Relaxed surfaces of TlCs5Sc2B4O12 (P-3m1)

Miller indices refer to the conventional cell with roughly a = 5.6 Å, c = 15.0 Å. A slab's termination, or an adsorbate's site, needn't be the most stable one. Unless it was free, the lattice is the bulk crystal's, which may come from another functional.

A (0001) slab (8 B, 10 Cs, 24 O, 4 Sc and 2 Tl atoms), relaxed in r2SCAN with the first 22 atoms held:
48
Lattice="5.5117 0 0 0 9.5466 0 0 0 30.8969" pbc="T T F"
B 0 3.182 13.142
B 2.756 7.956 13.142
O 0 1.789 13.16
O 1.207 3.879 13.16
O 4.305 3.879 13.16
O 2.756 6.562 13.16
O 1.549 8.652 13.16
O 3.963 8.652 13.16
Cs 2.756 1.591 14.084
Cs 0 6.364 14.084
Tl 0 0 15.448
Tl 2.756 4.773 15.448
Cs 0 3.182 16.813
Cs 2.756 7.956 16.813
O 1.549 0.894 17.737
O 3.963 0.894 17.737
O 2.756 2.984 17.737
O 1.207 5.668 17.737
O 4.305 5.668 17.737
O 0 7.758 17.737
B 2.756 1.591 17.755
B 0 6.364 17.755
Cs 0 0.069 8.485
Cs 0 3.377 9.8
Cs 2.756 7.77 9.819
O 1.544 0.868 10.668
O 3.967 0.868 10.668
B 2.756 1.575 10.738
O 0 7.802 10.7
O 2.756 2.953 10.798
O 1.199 5.713 10.847
O 4.313 5.713 10.847
B 0 6.402 10.828
Sc 2.756 4.756 11.939
Sc 0 0.011 11.973
Sc 2.756 4.763 18.924
Sc 0 0.018 18.958
O 0 1.82 20.098
B 2.756 7.918 20.069
O 1.557 8.607 20.05
O 3.954 8.607 20.05
B 0 3.198 20.159
O 1.211 3.905 20.229
O 4.3 3.905 20.229
O 2.756 6.518 20.197
Cs 2.756 1.397 21.097
Cs 0 6.55 21.078
Cs 2.756 4.704 22.411

A (01-14) slab (16 B, 20 Cs, 48 O, 8 Sc and 4 Tl atoms), relaxed in r2SCAN with the first 46 atoms held:
96
Lattice="5.5117 0 0 0 23.9852 0 0 0 26.9607" pbc="T T F"
O 2.756 22.994 11.297
O 1.549 15.713 11.51
O 3.963 15.713 11.51
Cs 0 10.498 11.633
O 1.549 3.554 11.728
O 3.963 3.554 11.728
B 2.756 12.294 11.9
Sc 0 14.268 11.932
B 2.756 16.256 11.946
Cs 0 22.278 11.913
Cs 2.756 8.193 12.036
Tl 2.756 20.185 12.036
B 2.756 0.129 12.126
Sc 0 2.118 12.139
B 2.756 4.092 12.172
Cs 0 18.093 12.159
O 1.549 12.831 12.344
O 3.963 12.831 12.344
Cs 0 5.888 12.438
O 1.549 0.673 12.562
O 3.963 0.673 12.562
O 2.756 17.377 12.775
O 2.756 5.218 12.993
O 0 14.967 13.968
O 0 2.809 14.186
O 1.207 19.513 14.399
O 4.305 19.513 14.399
Cs 2.756 14.297 14.522
O 1.207 7.354 14.617
O 4.305 7.354 14.617
Cs 2.756 2.092 14.802
B 0 16.093 14.789
Sc 2.756 18.068 14.821
B 0 20.056 14.835
Tl 0 0 14.925
Cs 0 11.993 14.925
B 0 3.929 15.015
Sc 2.756 5.918 15.028
Cs 2.756 21.893 15.048
B 0 7.892 15.061
O 1.207 16.631 15.233
O 4.305 16.631 15.233
Cs 2.756 9.688 15.327
O 1.207 4.473 15.451
O 4.305 4.473 15.451
O 0 21.176 15.664
Cs 2.756 7.314 7.696
Cs 2.756 18.988 7.986
O 0 7.119 8.803
O 1.217 11.908 8.789
O 4.295 11.908 8.789
O 1.214 23.71 8.915
O 4.298 23.71 8.915
Cs 2.756 14.283 9.005
B 0 12.462 9.145
O 0 18.915 9.058
Cs 0 4.393 9.223
B 0 8.452 9.151
B 0 0.268 9.304
Sc 2.756 10.653 9.266
Tl 0 16.405 9.339
Cs 2.756 2.065 9.351
O 1.235 9.1 9.357
O 4.277 9.1 9.357
B 0 20.256 9.394
Sc 2.756 22.473 9.406
O 1.234 20.899 9.592
O 4.278 20.899 9.592
O 0 13.631 9.92
O 0 1.42 10.107
O 2.756 11.09 11.205
O 0 9.095 15.756
O 2.756 18.765 16.854
O 2.756 6.554 17.04
O 1.522 23.271 17.369
O 3.99 23.271 17.369
Tl 2.756 3.78 17.622
O 1.521 11.085 17.604
O 3.991 11.085 17.604
Cs 0 18.12 17.609
Sc 0 21.698 17.555
B 2.756 23.915 17.567
Sc 0 9.533 17.695
Cs 2.756 15.792 17.737
B 2.756 19.918 17.657
B 2.756 7.723 17.816
B 2.756 11.734 17.81
O 2.756 1.27 17.903
Cs 0 5.903 17.956
O 1.542 20.461 18.046
O 3.97 20.461 18.046
O 1.539 8.277 18.171
O 3.973 8.277 18.171
O 2.756 13.066 18.157
Cs 0 1.198 18.975
Cs 0 12.871 19.264
